Relaxed structures from a DFT study of the 180° domain wall on (010) in polar orthorhombic (Pca21) Hf0.875Ce0.125O2

They can include metastable forms and reference structures, such as a clean host or a free molecule. Learned potentials proposed many of the starting structures, and made any amorphous part.

The alloy with the wall at one place (7 Ce, 49 Hf and 112 O atoms), relaxed in r2SCAN+rVV10:
168
Lattice="5.1037 5.2702 0.0031 -5.1037 5.2702 -0.0027 0.0204 0.0017 35.4584" pbc="T T T"
O -1.284 1.369 0.225
O -3.846 6.525 0.214
O 1.282 6.519 0.243
O -1.268 6.669 0.308
Hf -2.502 5.075 1.129
Hf 2.587 5.094 1.148
Hf 0.08 8.094 1.149
Hf -0.007 2.828 1.152
O 1.839 3.335 2.013
O -3.133 3.282 2.097
O -0.637 4.583 2.145
O -0.704 9.759 2.22
O -3.22 5.885 2.839
O -0.59 1.923 2.878
O 2.02 5.882 2.934
O -0.396 7.171 2.895
Ce -2.402 7.776 3.781
Hf 0.08 0.182 3.877
Hf 0.118 5.411 3.883
Hf 2.635 7.721 3.859
O -1.187 3.846 4.79
O -3.725 4.019 4.804
O 1.347 4.083 4.937
O -1.122 9.204 4.927
O -1.185 1.262 5.242
O -1.142 6.463 5.257
O -3.769 6.613 5.293
O 1.39 6.684 5.258
Hf 0.096 2.799 6.206
Hf -2.489 5.094 6.192
Hf 2.697 5.117 6.231
Hf 0.145 8.1 6.232
O -0.71 4.52 7.124
O -3.179 3.362 7.236
O -0.571 9.88 7.235
O 1.878 3.427 7.3
O -3.096 5.989 7.936
O 2.113 6.062 7.907
O -0.643 7.272 7.887
O -0.531 1.986 7.963
Hf 0.159 0.182 8.931
Hf -2.381 2.491 8.933
Ce 0.173 5.386 8.858
Hf -2.424 7.745 8.954
O -3.674 4.059 9.917
O -1.103 9.15 9.91
O -1.163 3.802 9.999
O 1.482 4.001 9.968
O -1.108 1.202 10.299
O -3.69 6.672 10.299
O 1.485 6.71 10.333
O -1.161 6.57 10.383
Hf 0.138 2.778 11.306
Hf -2.384 5.086 11.292
Hf 2.741 5.109 11.306
Hf 0.178 8.083 11.269
O 1.916 3.367 12.238
O -3.106 3.329 12.287
O -0.581 4.548 12.323
O -0.625 9.744 12.38
O -0.534 1.897 12.977
O -3.164 5.918 12.959
O 2.081 5.923 13.043
O -0.382 7.13 12.98
Hf -2.364 2.494 13.981
Hf -4.899 5.432 14.023
Hf 0.216 5.413 14.011
Ce -2.312 7.782 13.964
O -1.095 3.867 15.008
O -3.599 4.048 14.995
O 1.405 4.041 15.052
O -0.965 9.173 15.083
O -1.036 1.313 15.317
O 1.456 6.748 15.315
O -1.028 6.449 15.446
O -3.661 6.59 15.492
Hf 0.176 2.81 16.379
Hf -2.36 5.083 16.391
Hf 0.254 8.054 16.414
Ce 2.809 5.191 16.503
O -2.985 3.248 17.343
O 1.987 3.259 17.428
O -0.5 4.548 17.407
O -0.324 9.78 17.452
O -0.613 1.842 18.058
O -0.544 7.205 18.125
O -3.03 5.912 18.172
O 1.93 5.98 18.285
Hf 0.187 0.186 19.148
Hf 0.09 5.463 19.116
Hf -2.407 7.706 19.108
Hf 2.695 7.735 19.142
O -3.711 3.884 20.005
O -1.178 9.286 20.045
O 1.373 3.895 20.06
O -1.172 4.006 20.051
O -1.143 1.272 20.506
O -1.151 6.54 20.508
O -3.691 6.666 20.487
O 1.393 6.672 20.552
Hf 0.09 2.844 21.419
Hf -2.428 5.085 21.425
Hf 2.603 5.097 21.397
Hf 0.083 8.091 21.409
O -4.277 4.59 22.27
O -1.779 3.344 22.42
O 0.718 4.632 22.381
O -1.733 8.69 22.475
O 0.789 2.028 23.121
O 3.111 6.019 23.142
O -1.844 5.985 23.158
O 0.662 7.297 23.192
Ce -0.005 0.128 24.077
Hf 0.032 5.474 24.114
Hf 2.564 7.762 24.136
Hf -2.509 7.743 24.156
O 1.292 3.908 25.088
O -1.239 4.066 25.088
O 3.792 3.974 25.218
O 1.345 9.086 25.156
O -1.298 1.443 25.549
O 1.285 6.508 25.507
O -1.231 6.675 25.517
O -3.751 6.588 25.556
Hf 0.01 2.849 26.463
Hf -2.484 5.113 26.485
Hf 2.508 5.112 26.487
Hf 0.033 8.053 26.503
O -4.295 4.561 27.379
O -1.805 3.377 27.508
O 0.706 4.611 27.468
O -1.714 8.745 27.621
O 0.763 2.017 28.136
O -1.852 6.013 28.197
O 3.088 6.066 28.185
O 0.676 7.251 28.234
Ce 5.008 5.386 29.116
Hf -0.007 5.459 29.207
Hf -2.567 7.773 29.202
Hf 2.529 7.777 29.231
O -1.257 4.003 30.143
O 1.255 3.918 30.178
O 3.739 4.007 30.32
O 1.237 9.045 30.269
O -1.254 6.723 30.515
O -1.358 1.429 30.648
O 1.236 1.373 30.57
O 1.24 6.482 30.613
Hf -0.006 2.826 31.551
Hf 2.497 5.101 31.614
Hf -0.054 8.04 31.611
Ce -2.612 5.17 31.671
O -1.815 3.269 32.621
O 3.155 3.259 32.593
O 0.633 4.585 32.563
O 0.508 9.794 32.604
O 0.745 1.876 33.261
O 0.72 7.205 33.33
O 3.211 5.924 33.362
O -1.787 5.973 33.481
Hf -0.004 0.197 34.309
Hf 0.057 5.462 34.32
Hf -2.536 7.744 34.35
Hf 2.579 7.706 34.305
O -1.233 3.888 35.239
O -3.786 4.015 35.223
O 1.309 4.015 35.197
O -1.231 9.176 35.261

The alloy with the wall at one place (7 Ce, 49 Hf and 112 O atoms), relaxed in r2SCAN+rVV10:
168
Lattice="5.1037 5.2702 -0.0042 -5.1037 5.2702 0.0027 -0.0239 -0.0046 35.4556" pbc="T T T"
O 1.219 6.552 0.221
O -1.326 6.654 0.236
O -1.322 1.401 0.283
O -3.871 6.515 0.273
Hf 2.517 5.09 1.134
Hf -0.02 8.085 1.146
Hf 0.004 2.837 1.157
Hf -2.532 5.08 1.164
O 4.357 4.582 2.013
O 1.868 3.338 2.147
O -0.642 4.63 2.109
O -3.3 3.416 2.225
O -0.689 2.039 2.877
O -3.029 6.012 2.889
O 1.925 5.982 2.879
O -0.597 7.28 2.917
Ce 0.082 0.125 3.816
Hf 0.047 5.468 3.849
Hf 2.594 7.736 3.887
Hf -2.491 7.76 3.877
O -1.211 3.902 4.824
O 1.316 4.058 4.826
O -3.71 3.972 4.949
O -1.269 9.084 4.894
O -1.203 6.504 5.24
O 1.314 6.662 5.246
O -1.277 1.314 5.306
O 1.374 1.444 5.294
Hf 0.052 2.84 6.207
Hf -2.427 5.101 6.235
Hf 2.563 5.11 6.209
Hf 0.067 8.052 6.231
O 4.367 4.552 7.111
O -0.611 4.612 7.2
O -3.264 3.435 7.342
O 1.858 3.389 7.252
O -0.684 2.003 7.901
O 1.939 6.004 7.941
O -3.007 6.055 7.918
O -0.573 7.261 7.953
Ce -4.965 5.386 8.865
Hf 0.125 5.444 8.933
Hf -2.436 7.799 8.922
Hf 2.635 7.73 8.986
O -1.117 3.859 9.895
O -3.712 3.912 9.99
O 1.388 4.079 9.95
O -1.222 9.097 10.026
O -1.108 6.547 10.248
O 1.395 1.511 10.274
O -1.212 1.292 10.417
O 1.378 6.633 10.366
Hf 0.12 2.793 11.308
Hf 2.651 5.09 11.341
Hf 0.093 8.053 11.329
Ce -2.387 5.165 11.419
O 2 3.274 12.31
O -0.435 4.516 12.336
O -0.555 9.85 12.301
O 1.895 8.522 12.382
O -0.705 7.115 12.986
O -0.62 1.947 13.074
O 1.96 5.921 13.091
O -3.233 5.966 13.22
Hf 0.019 0.189 14.043
Hf 2.616 7.698 14.045
Hf 0.081 5.457 14.059
Hf -2.509 7.742 14.082
O 3.848 4.006 14.93
O 1.285 3.903 14.994
O -1.259 4.017 14.965
O 1.292 9.154 14.982
O -1.223 6.531 15.41
O 3.861 6.512 15.437
O 1.317 6.634 15.421
O 1.308 1.402 15.507
Hf -0.041 2.827 16.349
Hf -2.564 5.078 16.326
Hf 2.553 5.089 16.341
Hf 0.04 8.093 16.347
O -1.801 8.61 17.214
O -1.934 3.279 17.295
O 0.732 4.501 17.398
O -4.421 4.576 17.354
O -1.857 5.876 18.047
O 0.445 1.904 18.088
O 3.129 5.891 18.112
O 0.613 7.197 18.084
Hf 2.49 7.717 19.046
Ce -2.647 7.769 18.99
Hf -0.087 0.154 19.056
Hf -0.042 5.433 19.095
O -1.354 4.002 20.026
O 1.218 9.116 20.031
O 1.165 3.916 20.084
O 3.806 4.09 20.106
O -1.358 1.423 20.441
O 1.235 6.507 20.427
O -3.946 6.469 20.47
O -1.296 6.582 20.521
Hf -0.093 2.791 21.421
Hf -2.652 5.077 21.389
Hf 2.519 5.12 21.426
Hf -0.074 8.089 21.414
O 3.207 3.337 22.422
O 0.747 4.52 22.362
O 0.621 9.849 22.4
O -1.827 3.435 22.501
O -2.129 6.03 23.109
O 3.179 6.004 23.115
O 0.709 7.249 23.068
O 0.546 1.984 23.169
Hf -0.092 0.164 24.119
Ce -0.174 5.382 24.053
Hf 2.463 7.718 24.146
Hf -2.689 7.766 24.13
O 3.713 4.061 25.061
O 1.153 9.132 25.078
O 1.183 3.797 25.218
O -1.452 3.964 25.208
O 1.143 1.197 25.512
O 3.719 6.639 25.506
O -1.438 6.708 25.511
O 1.2 6.544 25.551
Hf -0.152 2.765 26.505
Hf -2.724 5.068 26.499
Hf 2.436 5.094 26.483
Hf -0.094 8.068 26.457
O 3.231 3.364 27.396
O -1.975 3.295 27.508
O 0.617 9.792 27.51
O 0.66 4.459 27.586
O 0.455 1.816 28.17
O -1.925 5.896 28.155
O 3.069 5.906 28.229
O 0.531 7.171 28.175
Ce 2.368 2.507 29.154
Hf -0.174 5.416 29.206
Hf 4.925 5.395 29.216
Hf 2.375 7.739 29.177
O -1.474 4.03 30.196
O 3.735 4.025 30.245
O 1.125 9.126 30.206
O 1.003 3.878 30.277
O -1.423 1.458 30.507
O 1.061 6.561 30.513
O 1.062 1.164 30.644
O -1.417 6.577 30.692
Hf -0.216 2.763 31.606
Hf -2.71 5.067 31.586
Hf -0.149 8.064 31.577
Ce 2.325 5.173 31.698
O -2.076 3.24 32.55
O 0.353 4.492 32.636
O -1.974 8.498 32.61
O 0.53 9.797 32.608
O 0.653 7.094 33.244
O 0.569 1.916 33.332
O -2.037 5.893 33.376
O 3.204 5.965 33.463
Hf -0.067 0.164 34.333
Hf -0.15 5.452 34.321
Hf -2.674 7.688 34.306
Hf 2.45 7.722 34.33
O 1.221 4.016 35.222
O -1.327 9.141 35.206
O -1.328 3.887 35.251
O -3.865 3.982 35.265

The alloy with the wall at one place (7 Ce, 49 Hf and 112 O atoms), relaxed in r2SCAN+rVV10:
168
Lattice="5.1037 5.2702 0 -5.1037 5.2702 0 -0.0479 -0.0094 35.4556" pbc="T T T"
O 1.197 6.551 0.22
O -1.348 6.652 0.234
O -1.344 1.4 0.281
O -3.892 6.515 0.268
Hf 2.493 5.089 1.132
Hf -0.044 8.084 1.144
Hf -0.02 2.836 1.155
Hf -2.557 5.079 1.162
O 4.333 4.582 2.015
O 1.844 3.334 2.141
O -0.668 4.629 2.104
O 1.778 8.683 2.22
O -0.716 2.039 2.876
O -3.057 6.006 2.889
O 1.895 5.979 2.882
O -0.627 7.28 2.914
Ce 0.048 0.123 3.817
Hf 0.01 5.469 3.846
Hf 2.56 7.733 3.888
Hf -2.526 7.757 3.872
O -1.25 3.905 4.815
O 1.277 4.053 4.811
O -3.747 3.963 4.949
O -1.306 9.083 4.881
O -1.24 6.508 5.241
O 1.276 6.659 5.245
O 1.337 1.435 5.293
O 3.788 6.589 5.303
Hf 0.017 2.842 6.198
Hf -2.462 5.098 6.231
Hf 2.519 5.109 6.201
Hf 0.028 8.049 6.229
O 4.346 4.569 7.086
O 1.845 3.371 7.217
O -0.629 4.623 7.175
O -3.303 3.437 7.345
O -0.718 2.016 7.901
O -3.031 6.045 7.927
O 1.898 5.985 7.947
O -0.607 7.276 7.971
Ce 0.086 0.115 8.838
Hf 0.036 5.451 8.943
Hf -2.497 7.809 8.917
Hf 2.58 7.702 8.985
O -1.23 3.973 9.857
O 1.292 3.967 9.9
O 3.802 3.967 9.974
O 1.292 9.034 10.019
O 1.306 1.515 10.245
O -1.206 6.575 10.278
O -1.272 1.301 10.409
O 1.303 6.581 10.36
Hf 0.023 2.844 11.269
Hf 2.564 5.09 11.312
Hf -0.025 8.015 11.325
Ce -2.594 5.165 11.399
O 0.689 4.57 12.305
O -1.917 8.53 12.286
O 0.526 9.777 12.329
O -1.769 3.276 12.369
O 0.785 1.852 12.955
O 0.732 7.192 13.046
O 3.219 5.926 13.07
O -1.753 5.986 13.162
Hf -0.019 0.186 14.025
Hf 0.054 5.44 14.043
Hf -2.533 7.742 14.049
Hf 2.559 7.702 14.014
O 1.29 3.869 14.998
O -1.244 4.037 15.005
O 3.848 4.026 14.951
O 1.305 9.148 14.96
O -1.265 1.39 15.391
O -3.818 6.518 15.395
O 1.301 6.494 15.413
O -1.242 6.675 15.436
Hf -0.031 2.82 16.343
Hf -2.545 5.083 16.333
Hf 2.568 5.093 16.348
Hf 0.056 8.079 16.337
O -1.875 3.298 17.326
O -1.735 8.644 17.259
O 0.794 4.478 17.423
O -4.365 4.556 17.361
O 0.526 1.864 18.034
O -1.808 5.891 18.032
O 3.189 5.922 18.088
O 0.663 7.181 18.064
Hf -0.059 0.146 19.044
Ce -2.623 7.777 18.989
Hf -0.019 5.431 19.092
Hf 2.51 7.725 19.051
O -1.339 4.014 20.032
O 1.232 9.113 20.038
O 1.178 3.91 20.093
O 3.823 4.103 20.108
O -1.339 1.432 20.43
O 1.252 6.503 20.422
O -3.933 6.466 20.457
O -1.278 6.59 20.518
Hf -0.081 2.793 21.423
Hf -2.639 5.082 21.389
Hf 2.534 5.125 21.427
Hf -0.061 8.093 21.417
O 0.767 4.52 22.37
O -4.466 4.582 22.407
O -1.879 8.612 22.424
O -1.811 3.441 22.505
O -2.115 6.037 23.106
O 3.196 6.012 23.115
O 0.724 7.248 23.064
O 0.561 1.984 23.167
Hf -0.084 0.166 24.119
Ce -0.168 5.383 24.053
Hf -2.682 7.771 24.127
Hf 2.47 7.722 24.151
O 3.717 4.065 25.061
O 1.156 9.133 25.082
O 1.186 3.797 25.22
O -1.449 3.967 25.21
O -3.956 6.469 25.512
O 1.204 6.546 25.55
O 3.723 6.641 25.51
O -1.434 6.711 25.51
Hf -0.151 2.768 26.505
Hf -2.723 5.069 26.499
Hf 2.437 5.095 26.482
Hf -0.092 8.069 26.457
O -1.872 8.635 27.397
O -1.975 3.295 27.508
O 0.617 9.793 27.515
O 0.66 4.46 27.587
O 0.451 1.816 28.169
O -1.928 5.899 28.154
O 3.065 5.908 28.232
O 0.528 7.17 28.174
Ce 2.361 2.508 29.153
Hf -0.18 5.417 29.206
Hf 4.918 5.396 29.22
Hf 2.369 7.74 29.18
O -1.483 4.03 30.195
O 3.725 4.026 30.243
O 1.115 9.125 30.21
O 0.993 3.878 30.276
O -1.431 1.458 30.506
O 1.053 6.562 30.512
O 1.053 1.165 30.643
O -1.426 6.577 30.69
Hf -0.228 2.764 31.604
Hf -2.722 5.067 31.584
Hf -0.161 8.064 31.576
Ce 2.314 5.172 31.696
O -2.091 3.239 32.547
O 0.338 4.494 32.633
O -1.99 8.496 32.604
O 0.514 9.799 32.61
O 0.634 7.095 33.243
O 0.55 1.916 33.331
O -2.055 5.893 33.374
O 3.184 5.964 33.468
Hf -0.087 0.163 34.33
Hf -0.17 5.451 34.319
Hf -2.694 7.687 34.301
Hf 2.429 7.722 34.332
O -1.374 3.882 35.248
O 1.175 4.01 35.219
O -1.373 9.135 35.2
O 1.193 9.247 35.263

The alloy with the wall at one place (7 Ce, 49 Hf and 112 O atoms), relaxed in r2SCAN+rVV10:
168
Lattice="5.1037 5.2702 0 -5.1037 5.2702 0 -0.0479 -0.0094 35.4556" pbc="T T T"
O 1.262 6.552 0.22
O -1.283 6.653 0.235
O -1.28 1.4 0.282
O -3.828 6.515 0.269
Hf 2.558 5.09 1.133
Hf 0.022 8.084 1.145
Hf 0.045 2.837 1.156
Hf -2.491 5.08 1.163
O 4.397 4.581 2.017
O 1.907 3.337 2.144
O -0.604 4.629 2.107
O -3.26 3.414 2.221
O -0.652 2.04 2.875
O -2.993 6.009 2.887
O 1.961 5.98 2.881
O -0.561 7.281 2.914
Ce 0.114 0.126 3.814
Hf 0.079 5.468 3.847
Hf 2.626 7.735 3.889
Hf -2.459 7.758 3.872
O -1.181 3.901 4.82
O 1.345 4.057 4.821
O -3.681 3.971 4.945
O -1.24 9.083 4.887
O -1.175 6.502 5.235
O 1.342 6.662 5.241
O -1.249 1.313 5.301
O -3.702 6.713 5.289
Hf 0.079 2.838 6.202
Hf -2.4 5.101 6.23
Hf 2.59 5.109 6.202
Hf 0.095 8.052 6.225
O 4.394 4.552 7.11
O 1.883 3.388 7.244
O -0.587 4.609 7.196
O -3.243 3.435 7.339
O -0.663 2.002 7.893
O 1.962 6.001 7.937
O -2.984 6.052 7.911
O -0.552 7.262 7.943
Ce -4.943 5.382 8.854
Hf 0.147 5.443 8.924
Hf -2.416 7.798 8.911
Hf 2.654 7.728 8.984
O -1.101 3.851 9.893
O 1.403 4.08 9.941
O -3.698 3.911 9.996
O -1.206 9.092 10.021
O -1.091 6.54 10.233
O 1.412 1.514 10.26
O -1.195 1.277 10.401
O 1.392 6.64 10.354
Hf 0.128 2.78 11.303
Hf 2.656 5.088 11.333
Hf 0.096 8.046 11.328
Ce -2.371 5.167 11.41
O 1.98 3.285 12.307
O -0.603 9.813 12.338
O -0.457 4.487 12.354
O 1.853 8.548 12.421
O -0.65 1.917 13.039
O -0.74 7.091 12.961
O 1.928 5.938 13.055
O -3.277 5.996 13.153
Hf 0.033 0.167 14.045
Hf 2.638 7.693 14.031
Hf 0.093 5.446 14.052
Hf -2.509 7.741 14.06
O -1.227 3.875 14.973
O -3.784 4.034 15.026
O 1.328 4.025 14.963
O -1.217 9.131 15.01
O 1.321 1.4 15.446
O -1.209 6.517 15.413
O 3.885 6.485 15.428
O 1.342 6.649 15.403
Hf 0.02 2.808 16.351
Hf -2.482 5.077 16.351
Hf 2.61 5.087 16.363
Hf 0.102 8.083 16.355
O 1.843 3.334 17.238
O -3.141 3.279 17.321
O -0.636 4.566 17.353
O -0.71 9.747 17.428
O -0.609 1.928 18.088
O -3.229 5.865 18.061
O 1.991 5.891 18.124
O -0.447 7.143 18.079
Ce -2.422 7.778 19.003
Hf 0.049 0.204 19.081
Hf 0.087 5.401 19.095
Hf 2.598 7.712 19.071
O 1.283 3.93 20.043
O -1.261 3.978 20.022
O 1.31 9.15 20.017
O 3.927 4.097 20.123
O -1.236 1.307 20.459
O -1.167 6.473 20.515
O -3.814 6.594 20.512
O 1.343 6.65 20.456
Hf 0.012 2.794 21.405
Hf -2.567 5.074 21.384
Hf 2.606 5.114 21.426
Hf 0.035 8.104 21.42
O 0.794 4.542 22.318
O -4.417 4.592 22.393
O -1.844 8.59 22.399
O -1.776 3.416 22.48
O -2.068 6.02 23.117
O 3.225 5.987 23.138
O 0.755 7.265 23.101
O 0.595 2.003 23.188
Hf -0.023 0.171 24.123
Ce -0.1 5.382 24.051
Hf -2.618 7.762 24.128
Hf 2.534 7.719 24.15
O 3.786 4.054 25.053
O 1.225 9.14 25.08
O 1.255 3.802 25.213
O -1.381 3.961 25.202
O -1.313 1.365 25.515
O -3.889 6.473 25.516
O -1.367 6.702 25.513
O 1.27 6.546 25.558
Hf -0.082 2.768 26.504
Hf -2.654 5.067 26.497
Hf 2.506 5.094 26.482
Hf -0.024 8.068 26.455
O -1.806 8.632 27.393
O -1.91 3.294 27.505
O -4.421 4.522 27.513
O 0.724 4.459 27.585
O 0.514 1.816 28.171
O -1.866 5.896 28.157
O 3.128 5.906 28.235
O 0.591 7.171 28.177
Hf -0.12 0.125 29.22
Hf -0.115 5.417 29.206
Hf 2.434 7.74 29.18
Ce -2.677 7.778 29.154
O -1.418 4.03 30.195
O 3.79 4.025 30.244
O 1.18 9.126 30.21
O 1.058 3.878 30.276
O -1.366 1.457 30.508
O 1.118 6.562 30.513
O -3.985 6.435 30.645
O -1.36 6.577 30.692
Hf -0.163 2.764 31.605
Hf -2.656 5.067 31.585
Hf -0.095 8.063 31.577
Ce 2.379 5.172 31.697
O -2.026 3.239 32.548
O 0.403 4.494 32.634
O -1.925 8.497 32.606
O 0.58 9.799 32.611
O 0.699 7.095 33.245
O 0.614 1.917 33.332
O -1.99 5.892 33.375
O 3.249 5.964 33.469
Hf -0.022 0.163 34.332
Hf -0.105 5.451 34.32
Hf -2.629 7.688 34.303
Hf 2.495 7.723 34.334
O -1.308 3.882 35.25
O 1.241 4.011 35.221
O -1.307 9.135 35.202
O -3.845 3.977 35.264

The alloy with the wall at one place (7 Ce, 49 Hf and 112 O atoms), relaxed in r2SCAN+rVV10:
168
Lattice="5.1037 5.2702 0 -5.1037 5.2702 0 -0.0479 -0.0094 35.4556" pbc="T T T"
O 1.283 6.552 0.217
O -1.262 6.651 0.232
O -1.259 1.4 0.28
O -3.807 6.516 0.266
Hf 2.575 5.09 1.131
Hf 0.04 8.083 1.143
Hf 0.063 2.836 1.154
Hf -2.473 5.08 1.161
O 4.414 4.582 2.011
O 1.923 3.336 2.141
O -0.588 4.628 2.104
O -3.244 3.413 2.217
O -0.64 2.041 2.874
O -2.981 6.007 2.885
O 1.974 5.978 2.88
O -0.549 7.281 2.913
Ce -4.982 5.396 3.813
Hf 0.086 5.467 3.846
Hf 2.634 7.734 3.887
Hf -2.451 7.757 3.871
O -1.176 3.901 4.818
O 1.35 4.055 4.82
O -3.676 3.969 4.944
O -1.234 9.083 4.885
O -1.17 6.501 5.235
O 1.347 6.662 5.24
O -1.244 1.312 5.301
O -3.697 6.713 5.288
Hf 0.08 2.836 6.204
Hf -2.4 5.101 6.231
Hf 2.59 5.11 6.203
Hf 0.096 8.05 6.227
O 4.389 4.548 7.111
O 1.88 3.39 7.245
O -0.591 4.606 7.197
O -3.247 3.437 7.342
O -0.669 2 7.893
O 1.953 6.002 7.937
O -2.992 6.052 7.91
O -0.558 7.26 7.944
Ce -4.952 5.381 8.856
Hf 0.138 5.442 8.926
Hf -2.425 7.797 8.913
Hf 2.645 7.727 8.986
O -1.11 3.85 9.896
O 1.393 4.079 9.943
O -3.708 3.91 9.999
O -1.215 9.09 10.025
O -1.102 6.538 10.235
O 1.401 1.513 10.263
O -1.206 1.274 10.404
O 1.381 6.64 10.357
Hf 0.114 2.777 11.308
Hf 2.642 5.088 11.337
Hf 0.083 8.043 11.332
Ce -2.384 5.167 11.415
O 1.96 3.286 12.312
O -0.624 9.808 12.346
O -0.476 4.482 12.361
O 1.834 8.55 12.427
O -0.673 1.913 13.041
O -0.761 7.086 12.962
O 1.906 5.937 13.058
O -3.299 5.996 13.154
Hf 0.014 0.165 14.049
Hf 2.618 7.69 14.034
Hf 0.074 5.442 14.057
Hf -2.529 7.74 14.064
O -1.249 3.867 14.981
O -3.806 4.037 15.034
O 1.31 4.027 14.975
O -1.239 9.124 15.024
O 1.299 1.409 15.446
O -1.233 6.508 15.411
O 3.861 6.475 15.428
O 1.319 6.652 15.406
Hf -0.012 2.8 16.361
Hf -2.508 5.078 16.356
Hf 2.583 5.087 16.375
Hf 0.077 8.077 16.36
O -3.186 3.289 17.343
O 1.776 3.362 17.278
O -0.688 4.554 17.37
O -0.763 9.726 17.458
O -3.284 5.889 18.039
O -0.651 1.901 18.076
O 1.953 5.897 18.124
O -0.487 7.125 18.06
Ce -2.447 7.77 19.005
Hf 0.033 0.173 19.092
Hf 0.071 5.396 19.093
Hf 2.594 7.717 19.076
O -1.229 3.837 20.008
O -3.77 4.017 20.018
O -1.17 9.193 20.147
O 1.301 4.078 20.159
O -1.23 1.255 20.46
O -1.186 6.455 20.466
O -3.816 6.607 20.52
O 1.342 6.676 20.468
Hf 0.048 2.793 21.427
Hf -2.542 5.087 21.408
Hf 2.65 5.11 21.448
Hf 0.1 8.094 21.45
O -0.743 4.535 22.32
O -3.199 3.336 22.422
O -0.59 9.896 22.415
O 1.834 3.418 22.519
O 2.067 6.041 23.137
O -0.696 7.284 23.112
O -0.583 2.004 23.208
O -3.157 5.961 23.172
Ce 0.098 5.374 24.071
Hf 0.047 0.185 24.151
Hf -2.512 7.704 24.178
Hf 2.628 7.754 24.16
O 3.85 4.022 25.049
O -3.815 3.902 25.076
O 1.342 3.812 25.23
O -1.292 3.947 25.173
O -1.229 1.242 25.543
O -3.801 6.604 25.555
O -1.264 6.562 25.576
O 1.373 6.667 25.556
Hf -0.025 2.774 26.507
Hf -2.57 5.07 26.482
Hf 2.577 5.084 26.492
Hf 0.029 8.086 26.457
O -1.778 8.619 27.382
O -1.892 3.285 27.475
O -4.397 4.553 27.491
O 0.739 4.482 27.563
O 0.518 1.847 28.204
O -1.861 5.876 28.195
O 0.613 7.183 28.184
O 3.148 5.895 28.257
Hf -0.078 0.128 29.22
Hf -0.079 5.422 29.207
Hf 2.474 7.74 29.179
Ce -2.639 7.77 29.162
O -1.378 4.022 30.189
O 3.83 4.021 30.238
O 1.22 9.131 30.202
O 1.097 3.885 30.268
O -1.329 1.455 30.513
O 1.157 6.571 30.512
O -3.946 6.439 30.651
O -1.319 6.571 30.698
Hf -0.128 2.765 31.601
Hf -2.62 5.064 31.583
Hf -0.059 8.067 31.575
Ce 2.415 5.172 31.692
O -1.997 3.237 32.544
O 0.431 4.498 32.627
O -1.897 8.494 32.599
O 0.609 9.801 32.606
O 0.723 7.097 33.244
O 0.637 1.918 33.331
O -1.967 5.892 33.373
O 3.271 5.962 33.469
Hf 0.001 0.163 34.329
Hf -0.082 5.451 34.316
Hf -2.606 7.688 34.298
Hf 2.518 7.723 34.33
O -1.288 3.883 35.246
O 1.26 4.01 35.217
O -1.287 9.134 35.198
O -3.825 3.976 35.261
